Relaxed structures from a DFT study of F at the coincidence interface of Cu(111) with Ru(0001)

They can include metastable forms and reference structures, such as a clean host or a free molecule. Learned potentials proposed many of the starting structures, and made any amorphous part.

A periodic cell (Cu90FRu48), relaxed in r2SCAN with the first 25 atoms held:
139
Lattice="8.8487 2.1895 0 -6.3205 6.5684 0 0 0 23.3596" pbc="T T T"
Ru 1.865 1.82 19.224
Ru -0.64 2.51 19.224
Ru 6.286 2.876 19.211
Ru 3.736 3.631 19.201
Ru 1.248 4.398 19.211
Ru -1.245 5.075 19.206
Ru 5.706 5.415 19.201
Ru -3.764 5.81 19.211
Ru 3.176 6.228 19.201
Ru -6.305 6.564 19.224
Ru 0.625 6.946 19.206
Ru -1.931 7.631 19.206
Cu 0.414 1.442 21.442
Cu 3.009 1.428 21.478
Cu 5.542 1.465 21.459
Cu 1.751 3.516 21.503
Cu -0.872 3.696 21.478
Cu 6.797 3.752 21.503
Cu 0.398 5.747 21.459
Cu -4.779 5.815 21.503
Cu -2.171 5.871 21.459
Cu 1.633 7.959 21.478
Cu 4.341 3.645 21.597
Cu -3.459 3.742 21.597
Cu 2.886 5.696 21.597
Cu 1.663 0.77 0.178
Cu 0.376 2.931 0.179
Cu 2.945 2.937 0.226
Cu 5.505 2.929 0.242
Cu 7.998 2.924 0.182
Cu -2.138 2.955 0.224
Cu -0.897 5.136 0.192
Cu 1.625 5.091 0.238
Cu -3.414 5.176 0.231
Cu -2.111 7.336 0.195
Cu 0.401 7.291 0.198
Cu 2.91 7.3 0.224
Cu 4.19 5.128 0.282
Cu -0.885 2.231 2.267
Cu 1.639 2.247 2.264
Cu 4.183 2.244 2.281
Cu 6.721 2.227 2.28
Cu -2.157 4.434 2.279
Cu 0.358 4.422 2.273
Cu 2.902 4.427 2.297
Cu 5.446 4.425 2.303
Cu -5.928 6.62 2.266
Cu -3.408 6.641 2.272
Cu -0.883 6.619 2.269
Cu 1.645 6.609 2.284
Cu 4.176 6.627 2.298
Cu 0.367 1.542 4.336
Cu 2.893 1.549 4.337
Cu 5.427 1.538 4.34
Cu -0.906 3.726 4.343
Cu 1.62 3.734 4.338
Cu 4.158 3.73 4.348
Cu 6.694 3.723 4.349
Cu -4.682 5.926 4.346
Cu -2.163 5.922 4.336
Cu 0.364 5.917 4.34
Cu 2.899 5.922 4.35
Cu 1.643 8.108 4.343
Cu -3.424 3.729 4.357
Cu 1.613 0.851 6.402
Cu -2.176 3.017 6.414
Cu 0.345 3.037 6.406
Cu 2.865 3.043 6.396
Cu 5.407 3.028 6.407
Cu 7.945 3.031 6.422
Cu -3.431 5.215 6.413
Cu -0.913 5.222 6.403
Cu 1.621 5.228 6.403
Cu 4.146 5.213 6.415
Cu -2.181 7.413 6.396
Cu 0.367 7.415 6.394
Cu 2.898 7.414 6.413
Cu 4.084 2.336 8.441
Cu -3.467 6.694 8.444
Cu -0.92 6.728 8.425
Cu 0.351 0.145 8.497
Cu -0.924 2.333 8.5
Cu 1.575 2.349 8.469
Cu 6.653 2.335 8.473
Cu -2.171 4.5 8.468
Cu 2.864 4.532 8.479
Cu 5.39 4.498 8.491
Cu 0.35 4.553 8.463
Cu 1.634 6.736 8.466
Cu 4.159 6.685 8.482
Cu 2.722 1.575 10.49
Cu 5.278 1.718 10.465
Cu -3.384 3.74 10.545
Cu -0.813 3.861 10.525
Cu -4.768 5.892 10.53
Cu 0.367 6.152 10.479
Cu 0.32 1.592 10.588
Cu 4.039 3.788 10.584
Cu 1.595 3.886 10.567
Cu 6.656 3.857 10.576
Cu 2.889 6.011 10.585
F -2.234 6.144 10.649
Cu 1.521 8.27 10.569
Ru 3.417 2.169 12.819
Ru 0.843 2.865 12.822
Ru 7.82 3.23 12.813
Ru -1.711 3.585 12.831
Ru 5.296 3.982 12.832
Ru 2.753 4.685 12.833
Ru 0.218 5.38 12.835
Ru -2.3 6.159 12.797
Ru 4.612 6.55 12.826
Ru -4.834 6.932 12.812
Ru 2.12 7.237 12.826
Ru -0.363 7.969 12.828
Ru 1.91 1.794 14.94
Ru -0.626 2.516 14.945
Ru 6.324 2.883 14.937
Ru -1.262 5.065 14.908
Ru 5.684 5.439 14.948
Ru -3.786 5.806 14.912
Ru 0.644 6.888 14.93
Ru -1.888 7.628 14.899
Ru 2.539 8.719 14.944
Ru 3.798 3.618 14.959
Ru 1.275 4.339 14.957
Ru 3.168 6.165 14.963
Ru 3.373 2.157 17.1
Ru 0.84 2.895 17.102
Ru 7.792 3.251 17.097
Ru -1.684 3.622 17.097
Ru 5.262 3.979 17.114
Ru 2.735 4.725 17.118
Ru 0.202 5.451 17.077
Ru -2.31 6.177 17.072
Ru 4.645 6.547 17.114
Ru -4.836 6.906 17.099
Ru 2.105 7.275 17.1
Ru -0.428 7.992 17.073

A periodic cell (Cu90FRu48), relaxed in r2SCAN with the first 25 atoms held:
139
Lattice="8.8487 2.1895 0 -6.3205 6.5684 0 0 0 23.3596" pbc="T T T"
Ru 1.865 1.82 19.224
Ru -0.64 2.51 19.224
Ru 6.286 2.876 19.211
Ru 3.736 3.631 19.201
Ru 1.248 4.398 19.211
Ru -1.245 5.075 19.206
Ru 5.706 5.415 19.201
Ru -3.764 5.81 19.211
Ru 3.176 6.228 19.201
Ru -6.305 6.564 19.224
Ru 0.625 6.946 19.206
Ru -1.931 7.631 19.206
Cu 0.414 1.442 21.442
Cu 3.009 1.428 21.478
Cu 5.542 1.465 21.459
Cu 1.751 3.516 21.503
Cu -0.872 3.696 21.478
Cu 6.797 3.752 21.503
Cu 0.398 5.747 21.459
Cu -4.779 5.815 21.503
Cu -2.171 5.871 21.459
Cu 1.633 7.959 21.478
Cu 4.341 3.645 21.597
Cu -3.459 3.742 21.597
Cu 2.886 5.696 21.597
Cu 1.719 0.676 0.181
Cu 0.429 2.836 0.18
Cu 2.997 2.839 0.223
Cu 5.557 2.835 0.228
Cu 8.054 2.83 0.175
Cu -2.085 2.865 0.226
Cu -0.839 5.043 0.198
Cu 1.682 4.992 0.235
Cu -3.355 5.084 0.244
Cu -2.057 7.242 0.194
Cu 0.459 7.195 0.19
Cu 2.969 7.207 0.224
Cu 4.244 5.034 0.281
Cu -0.779 2.046 2.262
Cu 6.827 2.047 2.267
Cu 1.746 2.065 2.267
Cu 4.29 2.065 2.278
Cu 0.469 4.237 2.273
Cu 3.01 4.245 2.297
Cu 5.551 4.243 2.297
Cu -2.047 4.254 2.281
Cu -5.82 6.441 2.265
Cu -0.772 6.44 2.263
Cu 1.756 6.427 2.277
Cu 4.284 6.448 2.301
Cu -3.298 6.463 2.281
Cu 0.528 1.27 4.34
Cu 3.055 1.287 4.343
Cu -0.744 3.451 4.332
Cu 1.782 3.462 4.342
Cu 6.852 3.455 4.345
Cu -4.52 5.664 4.348
Cu -1.997 5.659 4.331
Cu 0.525 5.652 4.329
Cu -0.733 7.846 4.333
Cu 1.801 7.842 4.334
Cu -3.265 3.464 4.351
Cu 4.314 3.467 4.352
Cu 3.057 5.657 4.351
Cu 1.843 0.499 6.417
Cu -1.967 2.668 6.411
Cu 0.556 2.664 6.408
Cu 3.081 2.687 6.422
Cu 5.611 2.686 6.4
Cu 8.155 2.673 6.417
Cu -3.209 4.873 6.403
Cu -0.7 4.854 6.38
Cu 1.825 4.865 6.387
Cu 4.356 4.874 6.417
Cu -1.959 7.063 6.393
Cu 0.571 7.063 6.383
Cu 3.114 7.075 6.404
Cu 6.897 1.897 8.446
Cu 0.609 4.061 8.444
Cu -0.642 6.25 8.415
Cu 1.898 6.29 8.395
Cu -0.683 1.87 8.5
Cu 1.853 1.894 8.514
Cu 4.368 1.899 8.459
Cu -1.91 4.06 8.467
Cu 3.121 4.106 8.485
Cu 5.636 4.087 8.488
Cu -5.699 6.291 8.49
Cu -3.16 6.273 8.478
Cu 4.428 6.301 8.468
Cu 0.756 5.466 10.415
Cu -0.73 7.598 10.445
Cu 6.829 3.271 10.546
Cu -1.765 5.401 10.539
Cu 3.302 5.538 10.515
Cu 0.564 1.149 10.582
Cu 3.113 1.067 10.569
Cu 4.386 3.248 10.562
Cu -3.121 3.315 10.594
Cu -0.573 3.276 10.562
Cu 1.965 3.336 10.579
Cu -4.342 5.548 10.551
F 1.891 7.434 10.657
Ru -1.031 1.124 12.846
Ru 3.344 2.226 12.819
Ru 0.806 2.916 12.824
Ru -1.721 3.681 12.828
Ru 5.279 4.026 12.83
Ru 2.695 4.724 12.819
Ru 0.155 5.485 12.831
Ru -2.363 6.254 12.824
Ru 4.602 6.555 12.815
Ru -4.843 6.933 12.816
Ru 2.079 7.314 12.804
Ru 5.884 1.505 12.855
Ru 4.403 1.105 14.929
Ru 1.876 1.831 14.947
Ru 8.838 2.192 14.929
Ru 3.776 3.664 14.944
Ru 1.24 4.386 14.927
Ru -1.291 5.114 14.938
Ru -3.812 5.833 14.945
Ru 3.144 6.206 14.914
Ru 0.616 6.939 14.905
Ru -0.654 2.561 14.961
Ru 6.307 2.93 14.953
Ru 5.668 5.475 14.965
Ru 3.356 2.183 17.094
Ru 0.828 2.919 17.101
Ru 7.784 3.268 17.107
Ru -1.696 3.642 17.105
Ru 5.248 3.999 17.118
Ru 2.72 4.748 17.108
Ru 0.195 5.478 17.074
Ru -2.324 6.199 17.078
Ru 4.625 6.559 17.116
Ru -4.854 6.925 17.098
Ru 2.094 7.291 17.097
Ru -0.435 8.013 17.079

A periodic cell (Cu90FRu48), relaxed in r2SCAN with the first 25 atoms held:
139
Lattice="8.8487 2.1895 0 -6.3205 6.5684 0 0 0 23.3596" pbc="T T T"
Ru 1.865 1.82 19.224
Ru -0.64 2.51 19.224
Ru 6.286 2.876 19.211
Ru 3.736 3.631 19.201
Ru 1.248 4.398 19.211
Ru -1.245 5.075 19.206
Ru 5.706 5.415 19.201
Ru -3.764 5.81 19.211
Ru 3.176 6.228 19.201
Ru -6.305 6.564 19.224
Ru 0.625 6.946 19.206
Ru -1.931 7.631 19.206
Cu 0.414 1.442 21.442
Cu 3.009 1.428 21.478
Cu 5.542 1.465 21.459
Cu 1.751 3.516 21.503
Cu -0.872 3.696 21.478
Cu 6.797 3.752 21.503
Cu 0.398 5.747 21.459
Cu -4.779 5.815 21.503
Cu -2.171 5.871 21.459
Cu 1.633 7.959 21.478
Cu 4.341 3.645 21.597
Cu -3.459 3.742 21.597
Cu 2.886 5.696 21.597
Cu 1.688 0.746 0.176
Cu -2.116 2.93 0.221
Cu 0.4 2.904 0.177
Cu 2.968 2.91 0.225
Cu 5.528 2.903 0.236
Cu 8.021 2.898 0.178
Cu -0.872 5.11 0.19
Cu 1.65 5.062 0.237
Cu -3.389 5.152 0.234
Cu -2.087 7.312 0.192
Cu 0.426 7.263 0.19
Cu 2.936 7.275 0.222
Cu 4.212 5.101 0.281
Cu -0.841 2.178 2.259
Cu 1.684 2.197 2.265
Cu 4.227 2.195 2.28
Cu 6.765 2.174 2.268
Cu -2.11 4.381 2.273
Cu 0.404 4.367 2.27
Cu 2.947 4.375 2.302
Cu 5.487 4.373 2.298
Cu -5.881 6.572 2.258
Cu -3.362 6.594 2.271
Cu -0.836 6.568 2.26
Cu 1.692 6.559 2.273
Cu 4.221 6.578 2.295
Cu 0.437 1.467 4.333
Cu 2.959 1.482 4.339
Cu 5.498 1.465 4.327
Cu -0.835 3.643 4.336
Cu 6.764 3.649 4.33
Cu -3.358 3.656 4.349
Cu 1.687 3.659 4.342
Cu -2.093 5.841 4.314
Cu 0.439 5.839 4.324
Cu -4.614 5.858 4.338
Cu 2.966 5.853 4.348
Cu 1.715 8.034 4.326
Cu 4.221 3.659 4.356
Cu -2.096 7.299 6.348
Cu 1.713 0.764 6.413
Cu -2.093 2.913 6.409
Cu 0.438 2.932 6.416
Cu 2.957 2.945 6.421
Cu 5.501 2.939 6.37
Cu 8.036 2.933 6.398
Cu -3.344 5.125 6.396
Cu -0.82 5.109 6.372
Cu 1.713 5.131 6.401
Cu 4.231 5.12 6.421
Cu 0.456 7.314 6.37
Cu 2.991 7.328 6.401
Cu 6.822 2.245 8.44
Cu -2.074 4.373 8.443
Cu -0.8 6.54 8.378
Cu -3.372 6.564 8.448
Cu 1.728 6.645 8.448
F 4.545 2.046 8.514
Cu -0.834 2.218 8.501
Cu 1.691 2.235 8.503
Cu 0.463 4.418 8.464
Cu 2.954 4.438 8.49
Cu 5.475 4.41 8.488
Cu -5.849 6.614 8.499
Cu 4.243 6.575 8.482
Cu 5.289 1.582 10.437
Cu -2.035 5.813 10.425
Cu -0.707 3.737 10.543
Cu 0.447 6.06 10.463
Cu 1.611 8.199 10.548
Cu 2.824 1.361 10.566
Cu 0.404 1.509 10.595
Cu -3.305 3.657 10.57
Cu 1.717 3.738 10.56
Cu 4.117 3.747 10.619
Cu 6.69 3.74 10.566
Cu -4.618 5.793 10.554
Cu 2.938 5.952 10.582
Ru 1.464 0.362 12.823
Ru 3.394 2.193 12.83
Ru 0.821 2.878 12.816
Ru 7.814 3.241 12.816
Ru -1.722 3.622 12.827
Ru 5.295 3.998 12.835
Ru 2.735 4.694 12.837
Ru 0.186 5.394 12.832
Ru -2.349 6.206 12.838
Ru 4.603 6.558 12.833
Ru 2.108 7.24 12.823
Ru -0.387 7.99 12.803
Ru 1.893 1.805 14.942
Ru -0.642 2.527 14.939
Ru 6.316 2.89 14.93
Ru 1.26 4.353 14.943
Ru -1.278 5.082 14.919
Ru -3.801 5.813 14.939
Ru 0.633 6.901 14.918
Ru -1.897 7.645 14.913
Ru 2.527 8.728 14.942
Ru 3.789 3.631 14.961
Ru 5.675 5.447 14.956
Ru 3.158 6.174 14.961
Ru 3.365 2.165 17.1
Ru 0.834 2.902 17.099
Ru 7.785 3.256 17.096
Ru -1.689 3.627 17.098
Ru 5.258 3.982 17.116
Ru 2.727 4.729 17.117
Ru 0.198 5.458 17.077
Ru -2.316 6.184 17.077
Ru 4.638 6.548 17.119
Ru -4.845 6.913 17.101
Ru 2.097 7.279 17.099
Ru -0.43 7.998 17.076

A periodic cell (Cu90FRu48), relaxed in r2SCAN with the first 25 atoms held:
139
Lattice="8.8487 2.1895 0 -6.3205 6.5684 0 0 0 23.3596" pbc="T T T"
Ru 1.865 1.82 19.224
Ru -0.64 2.51 19.224
Ru 6.286 2.876 19.211
Ru 3.736 3.631 19.201
Ru 1.248 4.398 19.211
Ru -1.245 5.075 19.206
Ru 5.706 5.415 19.201
Ru -3.764 5.81 19.211
Ru 3.176 6.228 19.201
Ru -6.305 6.564 19.224
Ru 0.625 6.946 19.206
Ru -1.931 7.631 19.206
Cu 0.414 1.442 21.442
Cu 3.009 1.428 21.478
Cu 5.542 1.465 21.459
Cu 1.751 3.516 21.503
Cu -0.872 3.696 21.478
Cu 6.797 3.752 21.503
Cu 0.398 5.747 21.459
Cu -4.779 5.815 21.503
Cu -2.171 5.871 21.459
Cu 1.633 7.959 21.478
Cu 4.341 3.645 21.597
Cu -3.459 3.742 21.597
Cu 2.886 5.696 21.597
Cu 1.669 0.747 0.174
Cu -2.134 2.932 0.22
Cu 0.381 2.906 0.176
Cu 2.95 2.911 0.223
Cu 5.51 2.903 0.236
Cu 8.004 2.9 0.178
Cu -0.89 5.111 0.191
Cu 1.631 5.064 0.235
Cu -3.408 5.152 0.23
Cu -2.105 7.311 0.193
Cu 0.407 7.263 0.192
Cu 2.915 7.276 0.221
Cu 4.193 5.102 0.281
Cu -0.878 2.182 2.26
Cu 1.647 2.2 2.261
Cu 4.192 2.196 2.275
Cu 6.731 2.175 2.268
Cu -2.148 4.384 2.274
Cu 0.368 4.371 2.272
Cu 2.91 4.377 2.297
Cu 5.454 4.374 2.292
Cu -5.919 6.573 2.258
Cu -3.402 6.594 2.265
Cu -0.871 6.569 2.263
Cu 1.655 6.559 2.278
Cu 4.183 6.58 2.291
Cu 0.382 1.466 4.322
Cu 2.909 1.48 4.33
Cu 5.445 1.468 4.326
Cu 6.706 3.645 4.334
Cu -3.415 3.654 4.342
Cu -0.894 3.651 4.332
Cu 1.637 3.666 4.343
Cu 4.175 3.658 4.345
Cu 0.382 5.845 4.333
Cu -4.67 5.857 4.338
Cu -2.153 5.854 4.313
Cu 2.914 5.852 4.345
Cu 1.657 8.036 4.333
Cu 1.638 0.76 6.403
Cu -2.162 2.917 6.393
Cu 0.363 2.929 6.373
Cu 5.426 2.928 6.394
Cu 7.966 2.93 6.402
Cu 2.88 2.955 6.403
Cu -3.415 5.123 6.387
Cu -0.899 5.131 6.361
Cu 1.633 5.139 6.409
Cu 4.158 5.121 6.411
Cu -2.156 7.321 6.373
Cu 0.388 7.311 6.387
Cu 2.918 7.322 6.41
Cu 4.102 2.242 8.437
Cu -2.189 4.378 8.417
Cu -3.421 6.58 8.439
Cu -0.896 6.616 8.396
Cu -0.941 2.125 8.48
Cu 1.633 2.213 8.479
Cu 6.663 2.2 8.464
Cu 2.893 4.44 8.484
Cu 5.413 4.385 8.479
Cu -5.924 6.607 8.502
Cu 1.665 6.635 8.456
Cu 4.173 6.582 8.483
F 0.157 4.061 8.639
Cu -2.114 5.816 10.412
Cu 2.801 1.401 10.523
Cu 5.263 1.53 10.457
Cu 0.393 6.092 10.486
Cu 0.365 1.495 10.601
Cu -3.336 3.65 10.561
Cu 1.711 3.746 10.602
Cu 4.106 3.695 10.573
Cu 6.656 3.722 10.568
Cu -0.74 3.762 10.55
Cu -4.669 5.794 10.558
Cu 2.899 5.939 10.574
Cu 1.573 8.189 10.55
Ru 3.415 2.182 12.827
Ru 0.833 2.871 12.816
Ru 7.82 3.24 12.818
Ru -1.708 3.616 12.818
Ru 5.297 3.998 12.828
Ru 2.749 4.692 12.835
Ru 0.205 5.398 12.841
Ru -2.325 6.204 12.841
Ru 4.614 6.559 12.829
Ru -4.838 6.932 12.817
Ru 2.124 7.243 12.826
Ru -0.365 7.994 12.835
Ru 1.903 1.804 14.943
Ru -0.634 2.526 14.939
Ru 6.323 2.893 14.937
Ru 1.27 4.35 14.946
Ru -1.267 5.078 14.917
Ru -3.79 5.814 14.934
Ru 0.642 6.9 14.925
Ru -1.89 7.645 14.918
Ru 2.536 8.727 14.941
Ru 3.797 3.629 14.959
Ru 5.682 5.445 14.951
Ru 3.17 6.173 14.959
Ru 3.368 2.165 17.102
Ru 0.837 2.901 17.099
Ru 7.791 3.256 17.096
Ru -1.686 3.626 17.096
Ru 5.262 3.984 17.116
Ru 2.732 4.729 17.116
Ru 0.203 5.457 17.077
Ru -2.31 6.182 17.078
Ru 4.643 6.548 17.117
Ru -4.841 6.912 17.1
Ru 2.104 7.278 17.099
Ru -0.426 7.998 17.078

A periodic cell (Cu90FRu48), relaxed in r2SCAN with the first 25 atoms held:
139
Lattice="8.8487 2.1895 0 -6.3205 6.5684 0 0 0 23.3596" pbc="T T T"
Ru 1.865 1.82 19.224
Ru -0.64 2.51 19.224
Ru 6.286 2.876 19.211
Ru 3.736 3.631 19.201
Ru 1.248 4.398 19.211
Ru -1.245 5.075 19.206
Ru 5.706 5.415 19.201
Ru -3.764 5.81 19.211
Ru 3.176 6.228 19.201
Ru -6.305 6.564 19.224
Ru 0.625 6.946 19.206
Ru -1.931 7.631 19.206
Cu 0.414 1.442 21.442
Cu 3.009 1.428 21.478
Cu 5.542 1.465 21.459
Cu 1.751 3.516 21.503
Cu -0.872 3.696 21.478
Cu 6.797 3.752 21.503
Cu 0.398 5.747 21.459
Cu -4.779 5.815 21.503
Cu -2.171 5.871 21.459
Cu 1.633 7.959 21.478
Cu 4.341 3.645 21.597
Cu -3.459 3.742 21.597
Cu 2.886 5.696 21.597
Cu 1.681 0.737 0.177
Cu -2.123 2.922 0.222
Cu 0.393 2.897 0.175
Cu 2.962 2.902 0.222
Cu 5.522 2.894 0.233
Cu 8.016 2.89 0.176
Cu -3.398 5.142 0.232
Cu -0.878 5.101 0.189
Cu 1.643 5.054 0.235
Cu -2.094 7.303 0.189
Cu 0.42 7.254 0.192
Cu 2.928 7.266 0.222
Cu 4.206 5.093 0.281
Cu -0.854 2.162 2.257
Cu 1.669 2.183 2.26
Cu 4.216 2.179 2.274
Cu 6.754 2.158 2.266
Cu -2.125 4.368 2.271
Cu 0.391 4.353 2.269
Cu 2.933 4.359 2.298
Cu 5.476 4.355 2.295
Cu 1.68 6.541 2.279
Cu -5.896 6.555 2.259
Cu -3.375 6.575 2.264
Cu -0.852 6.551 2.256
Cu 4.206 6.56 2.297
Cu 0.414 1.444 4.329
Cu 2.94 1.449 4.316
Cu 5.48 1.44 4.323
Cu -3.375 3.631 4.339
Cu -0.86 3.621 4.33
Cu 1.665 3.638 4.34
Cu 4.207 3.635 4.348
Cu 6.743 3.619 4.334
Cu -4.635 5.833 4.337
Cu -2.115 5.822 4.325
Cu 0.41 5.821 4.318
Cu 1.694 8.011 4.331
Cu 2.946 5.824 4.353
Cu 1.684 0.725 6.398
Cu -2.119 2.88 6.396
Cu 0.41 2.908 6.405
Cu 2.925 2.907 6.37
Cu 5.462 2.901 6.393
Cu 8.011 2.898 6.403
Cu -3.373 5.084 6.397
Cu -0.849 5.085 6.374
Cu 1.68 5.104 6.395
Cu 4.205 5.091 6.412
Cu -2.117 7.284 6.368
Cu 0.433 7.285 6.374
Cu 2.967 7.283 6.41
Cu 4.176 2.155 8.409
Cu -2.108 4.325 8.439
Cu 0.405 4.394 8.439
Cu -3.367 6.542 8.446
Cu -0.84 6.559 8.394
Cu 1.71 6.6 8.442
Cu 1.637 2.141 8.471
Cu -0.838 2.164 8.49
Cu 6.714 2.196 8.45
Cu 5.482 4.36 8.467
Cu -5.894 6.547 8.495
Cu 4.228 6.546 8.483
F 2.937 4.093 8.845
Cu 5.329 1.472 10.438
Cu -2.027 5.74 10.436
Cu 0.461 5.971 10.441
Cu 2.883 1.325 10.532
Cu -0.71 3.664 10.526
Cu -4.606 5.773 10.549
Cu 1.596 8.147 10.541
Cu 0.42 1.454 10.589
Cu -3.317 3.612 10.567
Cu 1.71 3.691 10.591
Cu 4.162 3.653 10.62
Cu 6.682 3.683 10.554
Cu 2.942 5.973 10.629
Ru 1.473 0.365 12.815
Ru 3.397 2.192 12.822
Ru 0.824 2.883 12.811
Ru 7.817 3.247 12.811
Ru -1.717 3.631 12.826
Ru 5.294 4.003 12.832
Ru 2.739 4.695 12.843
Ru 0.192 5.408 12.835
Ru -2.341 6.214 12.836
Ru 4.61 6.559 12.831
Ru 2.112 7.246 12.838
Ru -0.376 7.999 12.836
Ru 1.896 1.808 14.936
Ru -0.64 2.529 14.937
Ru 6.321 2.898 14.938
Ru 1.264 4.354 14.944
Ru -1.274 5.085 14.919
Ru -3.796 5.817 14.938
Ru 0.634 6.905 14.922
Ru -1.896 7.648 14.921
Ru 2.529 8.732 14.941
Ru 3.792 3.633 14.96
Ru 5.68 5.449 14.953
Ru 3.164 6.176 14.964
Ru 3.364 2.166 17.099
Ru 0.835 2.902 17.097
Ru 7.788 3.258 17.098
Ru -1.687 3.628 17.098
Ru 5.26 3.985 17.116
Ru 2.729 4.731 17.117
Ru 0.2 5.459 17.077
Ru -2.314 6.185 17.078
Ru 4.641 6.549 17.118
Ru -4.844 6.915 17.098
Ru 2.1 7.281 17.1
Ru -0.428 8 17.079

A periodic cell (Cu90FRu48), relaxed in r2SCAN with the first 25 atoms held:
139
Lattice="8.8487 2.1895 0 -6.3205 6.5684 0 0 0 23.3596" pbc="T T T"
Ru 1.865 1.82 19.224
Ru -0.64 2.51 19.224
Ru 6.286 2.876 19.211
Ru 3.736 3.631 19.201
Ru 1.248 4.398 19.211
Ru -1.245 5.075 19.206
Ru 5.706 5.415 19.201
Ru -3.764 5.81 19.211
Ru 3.176 6.228 19.201
Ru -6.305 6.564 19.224
Ru 0.625 6.946 19.206
Ru -1.931 7.631 19.206
Cu 0.414 1.442 21.442
Cu 3.009 1.428 21.478
Cu 5.542 1.465 21.459
Cu 1.751 3.516 21.503
Cu -0.872 3.696 21.478
Cu 6.797 3.752 21.503
Cu 0.398 5.747 21.459
Cu -4.779 5.815 21.503
Cu -2.171 5.871 21.459
Cu 1.633 7.959 21.478
Cu 4.341 3.645 21.597
Cu -3.459 3.742 21.597
Cu 2.886 5.696 21.597
Cu 1.696 0.727 0.177
Cu -2.106 2.916 0.223
Cu 0.409 2.888 0.178
Cu 2.977 2.892 0.222
Cu 5.537 2.885 0.231
Cu 8.031 2.881 0.176
Cu 1.657 5.045 0.235
Cu -3.381 5.135 0.236
Cu -0.863 5.093 0.194
Cu 0.434 7.246 0.193
Cu -2.078 7.293 0.193
Cu 2.944 7.258 0.225
Cu 4.221 5.086 0.28
Cu -0.823 2.148 2.258
Cu 6.782 2.143 2.268
Cu 1.701 2.165 2.262
Cu 4.246 2.162 2.276
Cu 0.421 4.338 2.274
Cu 2.962 4.344 2.294
Cu 5.506 4.34 2.291
Cu -2.095 4.352 2.28
Cu -5.867 6.54 2.261
Cu -0.821 6.536 2.267
Cu 1.706 6.525 2.279
Cu 4.237 6.545 2.296
Cu -3.345 6.558 2.274
Cu 0.463 1.423 4.336
Cu 2.983 1.433 4.327
Cu 5.522 1.423 4.332
Cu -3.335 3.605 4.346
Cu -0.811 3.599 4.333
Cu 1.714 3.613 4.34
Cu 4.247 3.615 4.341
Cu 6.787 3.605 4.332
Cu -4.59 5.806 4.341
Cu -2.068 5.798 4.336
Cu 0.454 5.795 4.338
Cu 2.988 5.8 4.348
Cu 1.739 7.99 4.327
Cu 1.746 0.689 6.414
Cu -2.055 2.859 6.403
Cu 0.469 2.871 6.414
Cu 2.986 2.885 6.397
Cu 5.525 2.883 6.385
Cu 8.069 2.871 6.4
Cu -0.792 5.047 6.395
Cu -3.307 5.055 6.405
Cu 1.728 5.07 6.407
Cu 4.26 5.065 6.409
Cu -2.074 7.259 6.352
Cu 0.499 7.255 6.365
Cu 3.02 7.259 6.401
Cu 4.186 2.202 8.446
Cu 6.838 2.182 8.433
Cu 1.816 6.542 8.442
F -0.897 6.912 8.366
Cu -0.774 2.121 8.5
Cu 1.735 2.127 8.503
Cu -2.031 4.253 8.455
Cu 0.492 4.326 8.46
Cu 5.514 4.298 8.478
Cu 2.993 4.359 8.489
Cu -5.812 6.518 8.493
Cu -3.315 6.472 8.466
Cu 4.322 6.502 8.485
Cu 0.611 5.83 10.448
Cu -0.856 7.867 10.418
Cu 2.981 1.262 10.541
Cu -0.643 3.568 10.543
Cu -1.933 5.624 10.479
Cu 1.697 8.066 10.512
Cu 0.484 1.39 10.6
Cu -3.255 3.523 10.586
Cu 4.216 3.521 10.574
Cu 1.81 3.601 10.564
Cu 6.715 3.567 10.553
Cu -4.52 5.722 10.567
Cu 3.061 5.85 10.578
Ru 1.466 0.362 12.815
Ru 3.376 2.199 12.83
Ru 0.815 2.886 12.814
Ru 7.82 3.253 12.815
Ru -1.721 3.638 12.828
Ru 5.29 4.011 12.832
Ru 2.728 4.692 12.831
Ru 0.17 5.423 12.833
Ru -2.357 6.226 12.83
Ru 4.606 6.552 12.831
Ru 2.109 7.237 12.829
Ru -0.394 8.018 12.823
Ru 1.888 1.81 14.94
Ru -0.647 2.533 14.941
Ru 6.314 2.904 14.936
Ru 1.255 4.359 14.934
Ru -1.283 5.088 14.923
Ru -3.804 5.817 14.943
Ru 0.627 6.911 14.91
Ru -1.902 7.653 14.916
Ru 2.524 8.733 14.94
Ru 3.785 3.638 14.956
Ru 5.673 5.452 14.961
Ru 3.158 6.179 14.959
Ru 3.362 2.169 17.097
Ru 0.831 2.906 17.097
Ru 7.785 3.259 17.099
Ru -1.69 3.63 17.099
Ru 5.255 3.986 17.118
Ru 2.724 4.733 17.116
Ru 0.197 5.463 17.076
Ru -2.317 6.188 17.076
Ru 4.636 6.55 17.12
Ru -4.847 6.916 17.099
Ru 2.096 7.281 17.098
Ru -0.431 8.002 17.077
